Relaxed structures from a DFT study of CH2NCH adsorbed on Al-terminated θ-CuAl2(001)

They can include metastable forms and reference structures, such as a clean host or a free molecule. Learned potentials proposed many of the starting structures, and made any amorphous part.

A slab (Al64C2Cu24H3N), relaxed in rev-vdW-DF2 with the first 48 atoms held:
94
Lattice="12.0884 0 0 0 12.0884 0 0 0 25" pbc="T T F"
Al 3.979 0.957 6
Al 10.023 0.957 6
Al 0.957 2.065 6
Al 7.001 2.065 6
Al 5.088 3.979 6
Al 11.132 3.979 6
Al 2.065 5.088 6
Al 8.11 5.088 6
Al 3.979 7.001 6
Al 10.023 7.001 6
Al 0.957 8.11 6
Al 7.001 8.11 6
Al 5.088 10.023 6
Al 11.132 10.023 6
Al 2.065 11.132 6
Al 8.11 11.132 6
Cu 0 0 7.218
Cu 6.044 0 7.218
Cu 3.022 3.022 7.218
Cu 9.066 3.022 7.218
Cu 0 6.044 7.218
Cu 6.044 6.044 7.218
Cu 3.022 9.066 7.218
Cu 9.066 9.066 7.218
Al 2.065 0.957 8.435
Al 8.11 0.957 8.435
Al 5.088 2.065 8.435
Al 11.132 2.065 8.435
Al 0.957 3.979 8.435
Al 7.001 3.979 8.435
Al 3.979 5.088 8.435
Al 10.023 5.088 8.435
Al 2.065 7.001 8.435
Al 8.11 7.001 8.435
Al 5.088 8.11 8.435
Al 11.132 8.11 8.435
Al 0.957 10.023 8.435
Al 7.001 10.023 8.435
Al 3.979 11.132 8.435
Al 10.023 11.132 8.435
Cu 0 0 9.653
Cu 6.044 0 9.653
Cu 3.022 3.022 9.653
Cu 9.066 3.022 9.653
Cu 0 6.044 9.653
Cu 6.044 6.044 9.653
Cu 3.022 9.066 9.653
Cu 9.066 9.066 9.653
Al 5.111 3.951 10.745
Al 3.976 0.939 10.804
Al 7.013 2.049 10.823
Al 0.96 2.092 10.807
Al 11.168 3.99 10.806
Al 8.132 5.102 10.81
Al 10.029 6.984 10.823
Al 0.944 8.117 10.777
Al 6.977 8.095 10.793
Al 5.089 10.001 10.781
Al 11.124 10.021 10.812
Al 2.075 11.166 10.787
Al 10.02 0.95 10.851
Al 2.086 5.08 10.946
Al 3.967 6.999 10.878
Al 8.107 11.117 10.876
Cu 12.074 0.037 12.127
Cu 3.034 2.998 12.104
Cu 9.11 3.011 12.127
Cu 6.016 6.049 12.132
Cu 3.01 9.115 12.06
Cu 0.078 6.046 12.173
Cu 9.005 9.054 12.156
Cu 6.059 12.012 12.154
Al 2.088 0.929 13.114
Al 8.157 0.919 13.129
Al 5.157 2.025 13.079
Al 11.347 2.284 13.058
Al 7.048 3.941 13.095
Al 10.065 5.085 13.14
Al 8.165 6.915 13.097
Al 11.132 8.167 13.097
Al 6.659 9.671 13.071
Al 0.922 10.066 13.087
Al 3.949 11.136 13.128
Al 9.997 11.144 13.133
Al 4.361 4.69 13.287
Al 1.813 7.371 13.311
Al 1.15 4.131 13.514
Al 4.702 7.815 13.489
N 3.361 5.439 14.669
C 3.318 6.853 14.664
C 2.239 4.702 15.204
H 3.018 7.283 15.641
H 2.567 3.758 15.668
H 1.666 5.297 15.933

A slab (Al64C2Cu24H3N), relaxed in rev-vdW-DF2 with the first 48 atoms held:
94
Lattice="12.0884 0 0 0 12.0884 0 0 0 25" pbc="T T F"
Al 3.979 0.957 6
Al 10.023 0.957 6
Al 0.957 2.065 6
Al 7.001 2.065 6
Al 5.088 3.979 6
Al 11.132 3.979 6
Al 2.065 5.088 6
Al 8.11 5.088 6
Al 3.979 7.001 6
Al 10.023 7.001 6
Al 0.957 8.11 6
Al 7.001 8.11 6
Al 5.088 10.023 6
Al 11.132 10.023 6
Al 2.065 11.132 6
Al 8.11 11.132 6
Cu 0 0 7.218
Cu 6.044 0 7.218
Cu 3.022 3.022 7.218
Cu 9.066 3.022 7.218
Cu 0 6.044 7.218
Cu 6.044 6.044 7.218
Cu 3.022 9.066 7.218
Cu 9.066 9.066 7.218
Al 2.065 0.957 8.435
Al 8.11 0.957 8.435
Al 5.088 2.065 8.435
Al 11.132 2.065 8.435
Al 0.957 3.979 8.435
Al 7.001 3.979 8.435
Al 3.979 5.088 8.435
Al 10.023 5.088 8.435
Al 2.065 7.001 8.435
Al 8.11 7.001 8.435
Al 5.088 8.11 8.435
Al 11.132 8.11 8.435
Al 0.957 10.023 8.435
Al 7.001 10.023 8.435
Al 3.979 11.132 8.435
Al 10.023 11.132 8.435
Cu 0 0 9.653
Cu 6.044 0 9.653
Cu 3.022 3.022 9.653
Cu 9.066 3.022 9.653
Cu 0 6.044 9.653
Cu 6.044 6.044 9.653
Cu 3.022 9.066 9.653
Cu 9.066 9.066 9.653
Al 3.975 0.945 10.788
Al 10.024 0.942 10.823
Al 0.953 2.089 10.817
Al 6.977 2.09 10.846
Al 11.144 3.972 10.821
Al 2.082 5.099 10.806
Al 8.121 5.091 10.788
Al 3.967 6.984 10.806
Al 10.016 6.982 10.825
Al 0.962 8.104 10.845
Al 6.977 8.113 10.817
Al 5.095 10.011 10.821
Al 11.151 10.004 10.803
Al 2.084 11.138 10.825
Al 8.125 11.131 10.822
Al 5.088 3.978 10.892
Cu 0.024 0.013 12.119
Cu 3.038 3.036 12.107
Cu 9.069 2.994 12.139
Cu 6.03 6.029 12.107
Cu 0.01 6.052 12.133
Cu 9.053 9.043 12.119
Cu 3.014 9.056 12.132
Cu 6.072 12.086 12.139
Al 8.239 0.827 13.062
Al 2.116 0.944 13.098
Al 5.027 1.97 13.126
Al 11.216 2.129 13.091
Al 0.984 3.994 13.131
Al 7.098 4.04 13.127
Al 10.002 5.105 13.107
Al 2.186 6.88 13.085
Al 8.123 6.95 13.098
Al 5.072 8.083 13.13
Al 11.154 8.147 13.103
Al 6.938 9.939 13.092
Al 0.92 10.001 13.104
Al 10.081 11.073 13.14
Al 3.962 11.152 13.107
Al 4.029 5.038 13.283
C 5.841 3.226 14.516
N 4.869 4.198 14.896
H 6.324 2.743 15.384
C 4.564 4.503 16.114
H 3.802 5.265 16.295
H 5.056 4.011 16.96
